Relaxed structures: Pm-3m SrTl(110) on P61 In2Se3(10-10)

6 cells of SrTl(110) on 1 of In2Se3(10-10), with [1-11] along [1-210]; the film is strained by +3.1% and −2.2% in the plane and +0.1% along its normal. The learned potential PET-MAD placed the film on the substrate, for up to three pairs of terminations. DFT then relaxed up to 6 Å on each side of the interface, with the rest of the substrate held and the rest of the film rigid, and the same atoms of each slab alone.

The interface (48 In, 72 Se, 30 Sr and 30 Tl atoms), relaxed in r2SCAN+rVV10:
180
Lattice="7.2031 0 0 0 19.3163 0 0 0 51.2" pbc="T T F"
Se 5.067 2.857 6.817
Se 2.423 6.289 7.093
Se 4.628 10.372 7.079
Se 2.018 13.69 7.219
Se 2.478 18.684 7.225
Se 5.296 15.627 7.377
In 2.98 3.968 7.746
In 4.662 0.604 7.819
In 4.364 12.811 7.798
In 2.749 16.016 7.914
Se 5.8 6.843 8.992
Se 1.254 2.766 9.229
Se 1.232 9.594 9.176
In 1.194 6.951 9.254
In 5.759 9.678 9.256
In 6.253 16.294 9.633
In 1.425 19.25 9.627
Se 6.122 12.696 9.75
Se 5.993 19.046 9.784
Se 1.54 16.506 10.197
Se 5.126 3.634 11.187
In 4.76 6.54 11.36
Se 2.163 12.815 11.364
In 2.555 3.28 11.472
Se 2.17 6.09 11.516
In 2.267 10.158 11.478
Se 4.597 16.055 11.626
Se 2.922 0.422 11.702
Se 4.711 9.368 11.68
In 4.662 13.394 11.683
Se 6.079 18.993 13.452
In 6.081 3.753 13.596
Se 6.271 6.388 13.574
Se 0.728 10.049 13.562
Se 1.41 15.774 13.617
In 1.287 0.534 13.691
Se 1.401 3.168 13.845
In 1.052 12.889 13.767
In 6.03 16.108 13.837
Se 5.689 13.268 14.015
Se 2.241 6.829 15.276
Se 4.87 9.607 15.459
Se 4.669 2.896 15.564
In 4.794 6.973 15.634
In 2.225 9.669 15.659
In 4.978 0.011 15.799
In 2.409 16.631 15.825
Se 2.534 12.555 15.895
Se 2.333 19.265 16
Se 4.962 16.488 16.183
Se 1.514 3.61 17.443
In 1.173 6.45 17.621
Se 5.802 12.826 17.614
In 6.151 3.23 17.691
Se 5.793 6.116 17.842
In 5.916 10.192 17.768
Se 6.476 0.391 17.897
In 1.122 13.412 17.863
Se 0.932 16.046 17.885
Se 1.124 9.335 18.007
Se 2.478 18.993 19.69
In 2.48 3.753 19.834
Se 2.67 6.388 19.812
Se 4.329 10.049 19.8
In 4.889 0.534 19.929
Se 5.012 15.774 19.855
In 4.654 12.889 20.005
Se 5.002 3.168 20.083
In 2.428 16.108 20.075
Se 2.088 13.268 20.253
Se 5.843 6.829 21.514
Se 1.269 9.607 21.697
Se 1.067 2.896 21.802
In 1.193 6.973 21.872
In 5.827 9.669 21.897
In 1.377 0.011 22.037
Se 6.136 12.555 22.133
In 6.01 16.631 22.063
Se 5.934 19.265 22.238
Se 1.36 16.488 22.421
Se 5.115 3.61 23.681
In 2.55 3.23 23.929
In 4.775 6.45 23.859
Se 2.201 12.826 23.852
In 2.314 10.192 24.006
Se 2.874 0.391 24.135
Se 2.191 6.116 24.08
In 4.723 13.412 24.101
Se 4.534 16.046 24.123
Se 4.726 9.335 24.245
Se 6.139 18.991 25.751
Se 1.541 15.868 25.941
Se 0.618 10.11 25.987
In 6.065 3.741 26.1
Se 6.127 6.405 26.147
In 1.294 0.568 26.172
In 1.051 12.913 26.205
In 6.196 16.112 26.165
Se 1.414 3.191 26.339
Se 5.707 13.312 26.485
Se 2.095 6.599 27.947
Se 4.377 9.794 28.031
In 5.016 0.077 28.058
Se 4.842 2.77 28.131
In 1.812 9.227 28.089
In 4.661 7.15 28.189
In 2.548 15.944 28.326
Se 2.412 18.926 28.3
Se 2.467 13.1 28.352
Se 5.101 16.582 28.459
Se 5.759 5.958 30.212
Se 0.327 9.8 30.199
Se 5.632 13.531 30.182
Se 6.319 0.005 30.422
Se 1.719 3.33 30.515
In 1.425 6.138 30.536
In 4.836 10.886 30.466
In 0.961 12.625 30.491
In 6.142 2.892 30.605
Se 1.959 16.079 30.889
Sr 1.997 0.378 31.209
Sr 6.204 16.433 31.347
Sr 3.5 13.812 32.475
Sr 3.83 4.118 32.623
Sr 5.991 7.667 32.607
Sr 1.636 10.403 32.905
Tl 5.121 0.658 33.055
Tl 2.377 7.133 33.175
Tl 7.048 13.454 33.218
Tl 0.347 4.161 33.27
Tl 3.156 17.226 33.273
Tl 5.067 10.822 33.397
Tl 0.573 18.904 34.862
Tl 2.436 2.356 35.461
Tl 2.658 12.36 35.624
Tl 4.687 15.232 35.569
Tl 5.055 5.766 35.659
Tl 0.067 8.761 35.655
Sr 1.12 15.531 35.668
Sr 6.106 2.465 35.826
Sr 3.676 8.909 35.823
Sr 1.441 5.616 35.944
Sr 3.957 18.589 35.896
Sr 6.262 12.078 36.008
Sr 1.383 0.84 38.64
Tl 4.984 0.84 38.64
Tl 0.182 4.06 38.64
Sr 3.784 4.06 38.64
Tl 2.583 7.279 38.64
Sr 6.185 7.279 38.64
Sr 1.383 10.498 38.64
Tl 4.984 10.498 38.64
Tl 0.182 13.718 38.64
Sr 3.784 13.718 38.64
Tl 2.583 16.937 38.64
Sr 6.185 16.937 38.64
Sr 6.185 2.45 41.447
Sr 1.383 5.67 41.447
Sr 3.784 8.889 41.447
Sr 6.185 12.109 41.447
Sr 1.383 15.328 41.447
Sr 3.784 18.547 41.447
Tl 2.584 2.451 41.592
Tl 4.986 5.67 41.592
Tl 0.183 8.89 41.592
Tl 2.584 12.109 41.592
Tl 4.986 15.329 41.592
Tl 0.183 18.548 41.592
Tl 4.992 0.836 44.244
Tl 0.19 4.055 44.244
Tl 2.591 7.274 44.244
Tl 4.992 10.494 44.244
Tl 0.19 13.713 44.244
Tl 2.591 16.933 44.244
Sr 1.383 0.832 44.414
Sr 3.784 4.052 44.414
Sr 6.185 7.271 44.414
Sr 1.383 10.491 44.414
Sr 3.784 13.71 44.414
Sr 6.185 16.929 44.414

The slab of P61 In2Se3(10-10) alone (48 In and 72 Se atoms), relaxed in r2SCAN+rVV10:
120
Lattice="7.2031 0 0 0 19.3163 0 0 0 38.4" pbc="T T F"
Se 5.067 2.857 7.126
Se 2.423 6.289 7.402
Se 4.628 10.372 7.388
Se 2.018 13.69 7.528
Se 2.478 18.684 7.534
Se 5.296 15.627 7.686
In 4.662 0.604 8.128
In 2.98 3.968 8.055
In 4.364 12.811 8.107
In 2.749 16.016 8.223
Se 5.8 6.843 9.301
Se 1.254 2.766 9.538
Se 1.232 9.594 9.485
In 1.194 6.951 9.563
In 5.759 9.678 9.565
In 6.253 16.294 9.942
In 1.425 19.25 9.935
Se 6.122 12.696 10.059
Se 5.993 19.046 10.092
Se 1.54 16.506 10.506
Se 5.126 3.634 11.496
In 4.76 6.54 11.669
Se 2.163 12.815 11.673
In 2.555 3.28 11.781
Se 2.17 6.09 11.825
In 2.267 10.158 11.787
Se 4.597 16.055 11.935
Se 2.922 0.422 12.011
Se 4.711 9.368 11.989
In 4.662 13.394 11.992
Se 6.079 18.993 13.761
In 6.081 3.753 13.905
Se 6.271 6.388 13.883
Se 0.728 10.049 13.87
Se 1.41 15.774 13.926
In 1.287 0.534 14
In 1.052 12.889 14.076
In 6.03 16.108 14.146
Se 1.401 3.168 14.153
Se 5.689 13.268 14.324
Se 2.241 6.829 15.585
Se 4.87 9.607 15.768
Se 4.669 2.896 15.873
In 4.794 6.973 15.943
In 2.225 9.669 15.968
In 4.978 0.011 16.108
In 2.409 16.631 16.134
Se 2.534 12.555 16.204
Se 2.333 19.265 16.309
Se 4.962 16.488 16.492
Se 1.514 3.61 17.752
In 1.173 6.45 17.93
Se 5.802 12.826 17.923
In 6.151 3.23 18
In 5.916 10.192 18.077
Se 6.476 0.391 18.206
Se 5.793 6.116 18.151
In 1.122 13.412 18.172
Se 0.932 16.046 18.194
Se 1.124 9.335 18.316
Se 2.478 18.993 19.999
In 2.48 3.753 20.143
Se 2.67 6.388 20.121
Se 4.329 10.049 20.109
In 4.889 0.534 20.238
Se 5.012 15.774 20.164
In 4.654 12.889 20.314
Se 5.002 3.168 20.392
In 2.428 16.108 20.384
Se 2.088 13.268 20.562
Se 5.843 6.829 21.823
Se 1.269 9.607 22.006
Se 1.067 2.896 22.111
In 1.193 6.973 22.181
In 5.827 9.669 22.206
In 1.377 0.011 22.346
Se 6.136 12.555 22.442
In 6.01 16.631 22.372
Se 5.934 19.265 22.547
Se 1.36 16.488 22.73
Se 5.115 3.61 23.99
In 2.55 3.23 24.238
In 4.775 6.45 24.168
Se 2.201 12.826 24.161
In 2.314 10.192 24.315
Se 2.874 0.391 24.444
Se 2.191 6.116 24.389
In 4.723 13.412 24.41
Se 4.534 16.046 24.432
Se 4.726 9.335 24.554
In 6.153 3.904 26.331
Se 6.351 6.525 26.26
Se 0.766 10.066 26.349
Se 6.074 18.989 26.314
Se 1.425 15.757 26.436
In 1.322 0.445 26.533
In 1.067 12.874 26.535
In 6.042 16.06 26.626
Se 1.399 3.108 26.679
Se 5.694 13.251 26.809
Se 2.166 6.865 27.826
Se 4.984 9.575 27.951
In 4.7 6.783 28.314
In 2.421 9.692 28.351
Se 4.751 3.814 28.508
Se 2.439 12.514 28.736
In 5.064 18.964 28.73
In 2.298 16.471 28.776
Se 2.42 19.165 28.822
Se 4.935 16.303 29.002
In 6.706 3.029 29.998
In 1.02 6.63 30.172
In 6.15 9.712 30.286
In 0.519 13.32 30.265
Se 6.363 0.629 30.682
Se 5.633 7.09 30.749
Se 1.539 9.191 30.783
Se 0.971 15.73 30.841
Se 1.438 4.258 31.045
Se 5.793 12.057 31.274

The strained slab of Pm-3m SrTl(110) alone (30 Sr and 30 Tl atoms), relaxed in r2SCAN+rVV10:
60
Lattice="7.2031 0 0 0 19.3163 0 0 0 25.6" pbc="T T F"
Sr 1.02 1.095 6.968
Sr 5.824 7.534 6.97
Sr 3.423 13.973 6.973
Sr 3.868 4.047 7.13
Sr 1.467 10.486 7.13
Sr 6.267 16.924 7.132
Tl 4.578 0.67 7.153
Tl 0.268 4.48 7.197
Tl 2.18 7.11 7.156
Tl 5.07 10.921 7.194
Tl 6.982 13.549 7.158
Tl 2.667 17.358 7.199
Tl 2.485 2.355 9.805
Tl 0.087 8.793 9.806
Tl 4.886 15.232 9.809
Tl 5.133 5.769 9.856
Tl 2.727 12.208 9.857
Tl 0.328 18.648 9.857
Sr 6.114 2.486 10.007
Sr 3.715 8.925 10.008
Sr 1.312 15.365 10.008
Sr 1.479 5.643 10.131
Sr 6.278 12.082 10.13
Sr 3.879 18.522 10.131
Sr 1.373 0.875 12.865
Tl 4.974 0.875 12.865
Tl 0.172 4.095 12.865
Sr 3.774 4.095 12.865
Tl 2.574 7.314 12.865
Sr 6.175 7.314 12.865
Sr 1.373 10.533 12.865
Tl 4.974 10.533 12.865
Tl 0.172 13.753 12.865
Sr 3.774 13.753 12.865
Tl 2.574 16.972 12.865
Sr 6.175 16.972 12.865
Sr 6.176 2.486 15.671
Sr 1.374 5.705 15.671
Sr 3.775 8.924 15.671
Sr 6.176 12.144 15.671
Sr 1.374 15.363 15.671
Sr 3.775 18.582 15.671
Tl 2.575 2.486 15.817
Tl 4.976 5.705 15.817
Tl 0.174 8.925 15.817
Tl 2.575 12.144 15.817
Tl 4.976 15.364 15.817
Tl 0.174 18.583 15.817
Tl 4.982 0.871 18.469
Tl 0.18 4.09 18.469
Tl 2.581 7.31 18.469
Tl 4.982 10.529 18.469
Tl 0.18 13.748 18.469
Tl 2.581 16.968 18.469
Sr 1.374 0.868 18.639
Sr 3.775 4.087 18.639
Sr 6.176 7.306 18.639
Sr 1.374 10.526 18.639
Sr 3.775 13.745 18.639
Sr 6.176 16.965 18.639
